Relaxed structures from a DFT study of CH2NC adsorbed on Ir(111)

They can include metastable forms and reference structures, such as a clean host or a free molecule. Learned potentials proposed many of the starting structures, and made any amorphous part.

A slab (C2H2Ir96N), relaxed in rev-vdW-DF2 with the first 64 atoms held:
101
Lattice="10.9144 0 0 -5.4572 9.4522 0 0 0 30" pbc="T T F"
Ir 1.364 0.788 6
Ir 4.093 0.788 6
Ir 6.822 0.788 6
Ir 9.55 0.788 6
Ir 0 3.151 6
Ir 2.729 3.151 6
Ir 5.457 3.151 6
Ir 8.186 3.151 6
Ir -1.364 5.514 6
Ir 1.364 5.514 6
Ir 4.093 5.514 6
Ir 6.822 5.514 6
Ir -2.729 7.877 6
Ir 0 7.877 6
Ir 2.729 7.877 6
Ir 5.457 7.877 6
Ir 0 0 8.228
Ir 2.729 0 8.228
Ir 5.457 0 8.228
Ir 8.186 0 8.228
Ir -1.364 2.363 8.228
Ir 1.364 2.363 8.228
Ir 4.093 2.363 8.228
Ir 6.822 2.363 8.228
Ir -2.729 4.726 8.228
Ir 0 4.726 8.228
Ir 2.729 4.726 8.228
Ir 5.457 4.726 8.228
Ir -4.093 7.089 8.228
Ir -1.364 7.089 8.228
Ir 1.364 7.089 8.228
Ir 4.093 7.089 8.228
Ir 0 1.575 10.456
Ir 2.729 1.575 10.456
Ir 5.457 1.575 10.456
Ir 8.186 1.575 10.456
Ir -1.364 3.938 10.456
Ir 1.364 3.938 10.456
Ir 4.093 3.938 10.456
Ir 6.822 3.938 10.456
Ir -2.729 6.301 10.456
Ir 0 6.301 10.456
Ir 2.729 6.301 10.456
Ir 5.457 6.301 10.456
Ir -4.093 8.665 10.456
Ir -1.364 8.665 10.456
Ir 1.364 8.665 10.456
Ir 4.093 8.665 10.456
Ir 1.364 0.788 12.684
Ir 4.093 0.788 12.684
Ir 6.822 0.788 12.684
Ir 9.55 0.788 12.684
Ir 0 3.151 12.684
Ir 2.729 3.151 12.684
Ir 5.457 3.151 12.684
Ir 8.186 3.151 12.684
Ir -1.364 5.514 12.684
Ir 1.364 5.514 12.684
Ir 4.093 5.514 12.684
Ir 6.822 5.514 12.684
Ir -2.729 7.877 12.684
Ir 0 7.877 12.684
Ir 2.729 7.877 12.684
Ir 5.457 7.877 12.684
Ir 0.006 0.006 14.896
Ir 8.193 0.011 14.877
Ir 4.107 2.347 14.911
Ir 6.818 2.343 14.913
Ir -1.361 2.372 14.899
Ir 1.374 2.372 14.901
Ir -2.726 4.723 14.902
Ir 0.004 4.742 14.907
Ir 2.73 4.726 14.905
Ir 5.46 4.714 14.897
Ir -4.088 7.084 14.894
Ir -1.354 7.084 14.914
Ir 1.354 7.086 14.917
Ir 4.095 7.088 14.895
Ir -2.716 9.446 14.917
Ir 0.006 9.446 14.885
Ir 0.015 1.58 17.079
Ir 2.7 1.6 17.078
Ir 8.243 1.598 17.077
Ir -1.351 3.948 17.081
Ir 4.113 3.92 17.089
Ir 6.818 3.914 17.085
Ir 1.368 3.955 17.087
Ir -2.753 6.269 17.072
Ir 2.768 6.282 17.085
Ir 5.468 6.285 17.078
Ir -1.442 8.645 17.105
Ir 1.502 8.623 17.099
Ir -4.108 8.656 17.073
Ir 4.132 8.665 17.085
Ir 5.467 1.572 17.228
Ir 0.007 6.314 17.247
C 0.131 9.331 18.362
N -0.633 8.531 19.115
C -0.193 7.145 19.245
H 0.793 7.08 19.727
H -0.954 6.571 19.786

A slab (C2H2Ir96N), relaxed in rev-vdW-DF2 with the first 64 atoms held:
101
Lattice="10.9144 0 0 -5.4572 9.4522 0 0 0 30" pbc="T T F"
Ir 1.364 0.788 6
Ir 4.093 0.788 6
Ir 6.822 0.788 6
Ir 9.55 0.788 6
Ir 0 3.151 6
Ir 2.729 3.151 6
Ir 5.457 3.151 6
Ir 8.186 3.151 6
Ir -1.364 5.514 6
Ir 1.364 5.514 6
Ir 4.093 5.514 6
Ir 6.822 5.514 6
Ir -2.729 7.877 6
Ir 0 7.877 6
Ir 2.729 7.877 6
Ir 5.457 7.877 6
Ir 0 0 8.228
Ir 2.729 0 8.228
Ir 5.457 0 8.228
Ir 8.186 0 8.228
Ir -1.364 2.363 8.228
Ir 1.364 2.363 8.228
Ir 4.093 2.363 8.228
Ir 6.822 2.363 8.228
Ir -2.729 4.726 8.228
Ir 0 4.726 8.228
Ir 2.729 4.726 8.228
Ir 5.457 4.726 8.228
Ir -4.093 7.089 8.228
Ir -1.364 7.089 8.228
Ir 1.364 7.089 8.228
Ir 4.093 7.089 8.228
Ir 0 1.575 10.456
Ir 2.729 1.575 10.456
Ir 5.457 1.575 10.456
Ir 8.186 1.575 10.456
Ir -1.364 3.938 10.456
Ir 1.364 3.938 10.456
Ir 4.093 3.938 10.456
Ir 6.822 3.938 10.456
Ir -2.729 6.301 10.456
Ir 0 6.301 10.456
Ir 2.729 6.301 10.456
Ir 5.457 6.301 10.456
Ir -4.093 8.665 10.456
Ir -1.364 8.665 10.456
Ir 1.364 8.665 10.456
Ir 4.093 8.665 10.456
Ir 1.364 0.788 12.684
Ir 4.093 0.788 12.684
Ir 6.822 0.788 12.684
Ir 9.55 0.788 12.684
Ir 0 3.151 12.684
Ir 2.729 3.151 12.684
Ir 5.457 3.151 12.684
Ir 8.186 3.151 12.684
Ir -1.364 5.514 12.684
Ir 1.364 5.514 12.684
Ir 4.093 5.514 12.684
Ir 6.822 5.514 12.684
Ir -2.729 7.877 12.684
Ir 0 7.877 12.684
Ir 2.729 7.877 12.684
Ir 5.457 7.877 12.684
Ir 0.005 0 14.907
Ir 5.458 0 14.903
Ir 8.189 0.001 14.897
Ir -1.366 2.368 14.898
Ir 1.368 2.361 14.896
Ir 4.101 2.362 14.897
Ir 6.839 2.366 14.907
Ir -2.726 4.725 14.889
Ir -0.005 4.725 14.898
Ir 2.731 4.722 14.907
Ir 5.471 4.727 14.905
Ir -1.359 7.073 14.907
Ir 1.365 7.086 14.897
Ir 4.098 7.086 14.899
Ir 6.827 7.077 14.905
Ir -2.724 9.446 14.897
Ir 8.202 1.529 17.079
Ir 0.014 1.571 17.087
Ir 2.743 1.567 17.08
Ir 5.468 1.572 17.085
Ir 1.375 3.929 17.087
Ir 4.106 3.925 17.083
Ir 0.048 6.311 17.079
Ir 2.739 6.296 17.084
Ir 5.431 6.317 17.08
Ir -4.075 8.66 17.083
Ir -1.357 8.657 17.085
Ir 1.374 8.659 17.082
Ir 4.103 8.658 17.084
Ir -1.304 3.904 17.153
Ir 6.793 3.914 17.166
Ir -2.721 6.338 17.166
C 8.184 4.726 18.413
N 8.088 4.781 19.752
H -1.075 3.778 20.285
C -1.992 4.302 20.597
H -2.202 4.422 21.663

A slab (C2H2Ir96N), relaxed in rev-vdW-DF2 with the first 64 atoms held:
101
Lattice="10.9144 0 0 -5.4572 9.4522 0 0 0 30" pbc="T T F"
Ir 1.364 0.788 6
Ir 4.093 0.788 6
Ir 6.822 0.788 6
Ir 9.55 0.788 6
Ir 0 3.151 6
Ir 2.729 3.151 6
Ir 5.457 3.151 6
Ir 8.186 3.151 6
Ir -1.364 5.514 6
Ir 1.364 5.514 6
Ir 4.093 5.514 6
Ir 6.822 5.514 6
Ir -2.729 7.877 6
Ir 0 7.877 6
Ir 2.729 7.877 6
Ir 5.457 7.877 6
Ir 0 0 8.228
Ir 2.729 0 8.228
Ir 5.457 0 8.228
Ir 8.186 0 8.228
Ir -1.364 2.363 8.228
Ir 1.364 2.363 8.228
Ir 4.093 2.363 8.228
Ir 6.822 2.363 8.228
Ir -2.729 4.726 8.228
Ir 0 4.726 8.228
Ir 2.729 4.726 8.228
Ir 5.457 4.726 8.228
Ir -4.093 7.089 8.228
Ir -1.364 7.089 8.228
Ir 1.364 7.089 8.228
Ir 4.093 7.089 8.228
Ir 0 1.575 10.456
Ir 2.729 1.575 10.456
Ir 5.457 1.575 10.456
Ir 8.186 1.575 10.456
Ir -1.364 3.938 10.456
Ir 1.364 3.938 10.456
Ir 4.093 3.938 10.456
Ir 6.822 3.938 10.456
Ir -2.729 6.301 10.456
Ir 0 6.301 10.456
Ir 2.729 6.301 10.456
Ir 5.457 6.301 10.456
Ir -4.093 8.665 10.456
Ir -1.364 8.665 10.456
Ir 1.364 8.665 10.456
Ir 4.093 8.665 10.456
Ir 1.364 0.788 12.684
Ir 4.093 0.788 12.684
Ir 6.822 0.788 12.684
Ir 9.55 0.788 12.684
Ir 0 3.151 12.684
Ir 2.729 3.151 12.684
Ir 5.457 3.151 12.684
Ir 8.186 3.151 12.684
Ir -1.364 5.514 12.684
Ir 1.364 5.514 12.684
Ir 4.093 5.514 12.684
Ir 6.822 5.514 12.684
Ir -2.729 7.877 12.684
Ir 0 7.877 12.684
Ir 2.729 7.877 12.684
Ir 5.457 7.877 12.684
Ir -1.359 2.357 14.897
Ir 1.365 2.363 14.903
Ir 4.096 2.364 14.897
Ir 6.827 2.363 14.907
Ir -2.725 4.724 14.896
Ir 0.008 4.725 14.897
Ir 2.746 4.729 14.907
Ir 5.456 4.731 14.898
Ir -1.362 7.085 14.907
Ir 1.378 7.09 14.905
Ir 4.096 7.088 14.889
Ir 6.817 7.088 14.898
Ir -2.728 9.449 14.897
Ir 0.005 9.449 14.899
Ir 2.734 9.44 14.905
Ir 5.463 9.436 14.907
Ir 0.008 1.568 17.085
Ir 2.738 1.57 17.082
Ir 5.467 1.569 17.084
Ir 8.204 1.571 17.083
Ir -1.35 3.93 17.08
Ir 1.375 3.935 17.085
Ir 4.109 3.892 17.079
Ir 6.835 3.934 17.087
Ir -2.718 6.292 17.087
Ir 0.013 6.288 17.083
Ir -4.045 8.674 17.079
Ir -1.354 8.659 17.084
Ir 1.338 8.68 17.08
Ir 2.701 6.277 17.166
Ir 5.517 6.267 17.154
Ir 4.1 8.701 17.166
C 4.091 7.09 18.413
N 3.995 7.145 19.752
H 5.741 6.135 20.285
C 4.827 6.663 20.598
H 4.618 6.784 21.664

A slab (C2H2Ir96N), relaxed in rev-vdW-DF2 with the first 64 atoms held:
101
Lattice="10.9144 0 0 -5.4572 9.4522 0 0 0 30" pbc="T T F"
Ir 1.364 0.788 6
Ir 4.093 0.788 6
Ir 6.822 0.788 6
Ir 9.55 0.788 6
Ir 0 3.151 6
Ir 2.729 3.151 6
Ir 5.457 3.151 6
Ir 8.186 3.151 6
Ir -1.364 5.514 6
Ir 1.364 5.514 6
Ir 4.093 5.514 6
Ir 6.822 5.514 6
Ir -2.729 7.877 6
Ir 0 7.877 6
Ir 2.729 7.877 6
Ir 5.457 7.877 6
Ir 0 0 8.228
Ir 2.729 0 8.228
Ir 5.457 0 8.228
Ir 8.186 0 8.228
Ir -1.364 2.363 8.228
Ir 1.364 2.363 8.228
Ir 4.093 2.363 8.228
Ir 6.822 2.363 8.228
Ir -2.729 4.726 8.228
Ir 0 4.726 8.228
Ir 2.729 4.726 8.228
Ir 5.457 4.726 8.228
Ir -4.093 7.089 8.228
Ir -1.364 7.089 8.228
Ir 1.364 7.089 8.228
Ir 4.093 7.089 8.228
Ir 0 1.575 10.456
Ir 2.729 1.575 10.456
Ir 5.457 1.575 10.456
Ir 8.186 1.575 10.456
Ir -1.364 3.938 10.456
Ir 1.364 3.938 10.456
Ir 4.093 3.938 10.456
Ir 6.822 3.938 10.456
Ir -2.729 6.301 10.456
Ir 0 6.301 10.456
Ir 2.729 6.301 10.456
Ir 5.457 6.301 10.456
Ir -4.093 8.665 10.456
Ir -1.364 8.665 10.456
Ir 1.364 8.665 10.456
Ir 4.093 8.665 10.456
Ir 1.364 0.788 12.684
Ir 4.093 0.788 12.684
Ir 6.822 0.788 12.684
Ir 9.55 0.788 12.684
Ir 0 3.151 12.684
Ir 2.729 3.151 12.684
Ir 5.457 3.151 12.684
Ir 8.186 3.151 12.684
Ir -1.364 5.514 12.684
Ir 1.364 5.514 12.684
Ir 4.093 5.514 12.684
Ir 6.822 5.514 12.684
Ir -2.729 7.877 12.684
Ir 0 7.877 12.684
Ir 2.729 7.877 12.684
Ir 5.457 7.877 12.684
Ir 8.192 0 14.907
Ir 10.906 0.001 14.898
Ir -1.351 2.383 14.922
Ir 1.361 2.351 14.873
Ir 4.099 2.361 14.897
Ir 6.838 2.368 14.896
Ir -2.699 4.722 14.912
Ir 0.016 4.718 14.91
Ir 2.736 4.725 14.9
Ir 5.468 4.727 14.909
Ir -1.355 7.08 14.908
Ir 1.37 7.077 14.915
Ir 4.078 7.076 14.908
Ir 6.818 7.082 14.901
Ir -2.732 9.446 14.893
Ir 0.007 9.447 14.896
Ir 0.021 1.568 17.073
Ir 2.741 1.552 17.077
Ir 5.48 1.571 17.077
Ir 8.206 1.586 17.087
Ir 1.471 3.852 17.109
Ir 4.17 3.905 17.083
Ir 6.853 3.937 17.089
Ir -2.762 6.321 17.066
Ir 5.438 6.303 17.086
Ir -0.085 6.385 17.124
Ir -4.098 8.665 17.077
Ir -1.369 8.688 17.073
Ir 1.379 8.712 17.09
Ir 4.09 8.652 17.082
Ir -1.341 3.954 17.237
Ir 2.74 6.297 17.246
C 1.339 5.366 18.399
N 0.246 5.624 19.115
C -0.721 4.538 19.238
H -0.275 3.652 19.713
H -1.603 4.895 19.782

A slab (C2H2Ir96N), relaxed in rev-vdW-DF2 with the first 64 atoms held:
101
Lattice="10.9144 0 0 -5.4572 9.4522 0 0 0 30" pbc="T T F"
Ir 1.364 0.788 6
Ir 4.093 0.788 6
Ir 6.822 0.788 6
Ir 9.55 0.788 6
Ir 0 3.151 6
Ir 2.729 3.151 6
Ir 5.457 3.151 6
Ir 8.186 3.151 6
Ir -1.364 5.514 6
Ir 1.364 5.514 6
Ir 4.093 5.514 6
Ir 6.822 5.514 6
Ir -2.729 7.877 6
Ir 0 7.877 6
Ir 2.729 7.877 6
Ir 5.457 7.877 6
Ir 0 0 8.228
Ir 2.729 0 8.228
Ir 5.457 0 8.228
Ir 8.186 0 8.228
Ir -1.364 2.363 8.228
Ir 1.364 2.363 8.228
Ir 4.093 2.363 8.228
Ir 6.822 2.363 8.228
Ir -2.729 4.726 8.228
Ir 0 4.726 8.228
Ir 2.729 4.726 8.228
Ir 5.457 4.726 8.228
Ir -4.093 7.089 8.228
Ir -1.364 7.089 8.228
Ir 1.364 7.089 8.228
Ir 4.093 7.089 8.228
Ir 0 1.575 10.456
Ir 2.729 1.575 10.456
Ir 5.457 1.575 10.456
Ir 8.186 1.575 10.456
Ir -1.364 3.938 10.456
Ir 1.364 3.938 10.456
Ir 4.093 3.938 10.456
Ir 6.822 3.938 10.456
Ir -2.729 6.301 10.456
Ir 0 6.301 10.456
Ir 2.729 6.301 10.456
Ir 5.457 6.301 10.456
Ir -4.093 8.665 10.456
Ir -1.364 8.665 10.456
Ir 1.364 8.665 10.456
Ir 4.093 8.665 10.456
Ir 1.364 0.788 12.684
Ir 4.093 0.788 12.684
Ir 6.822 0.788 12.684
Ir 9.55 0.788 12.684
Ir 0 3.151 12.684
Ir 2.729 3.151 12.684
Ir 5.457 3.151 12.684
Ir 8.186 3.151 12.684
Ir -1.364 5.514 12.684
Ir 1.364 5.514 12.684
Ir 4.093 5.514 12.684
Ir 6.822 5.514 12.684
Ir -2.729 7.877 12.684
Ir 0 7.877 12.684
Ir 2.729 7.877 12.684
Ir 5.457 7.877 12.684
Ir 4.095 2.345 14.899
Ir -1.361 2.358 14.897
Ir 1.371 2.351 14.897
Ir 6.82 2.354 14.897
Ir -2.724 4.737 14.9
Ir 0.001 4.729 14.901
Ir 2.734 4.723 14.894
Ir 5.464 4.727 14.898
Ir -4.08 7.11 14.922
Ir -1.364 7.109 14.917
Ir 1.363 7.089 14.895
Ir 4.103 7.087 14.893
Ir -5.445 9.448 14.907
Ir -2.733 9.44 14.929
Ir -0.008 9.441 14.91
Ir 2.731 9.449 14.907
Ir 0 1.589 17.075
Ir 2.729 1.605 17.073
Ir 5.474 1.584 17.073
Ir 8.194 1.573 17.079
Ir -1.357 3.93 17.079
Ir 1.379 3.93 17.076
Ir 4.103 3.93 17.082
Ir 6.833 3.928 17.079
Ir -2.722 6.264 17.072
Ir 0.029 6.27 17.08
Ir 2.74 6.29 17.077
Ir 5.455 6.275 17.074
Ir 1.402 8.655 17.078
Ir 4.094 8.652 17.073
Ir -4.162 8.654 17.233
Ir -1.302 8.645 17.251
C -1.951 8.67 18.993
C -4.179 8.668 19.38
H 0.763 0.109 19.759
H 6.243 7.765 19.767
N -2.785 8.684 19.869
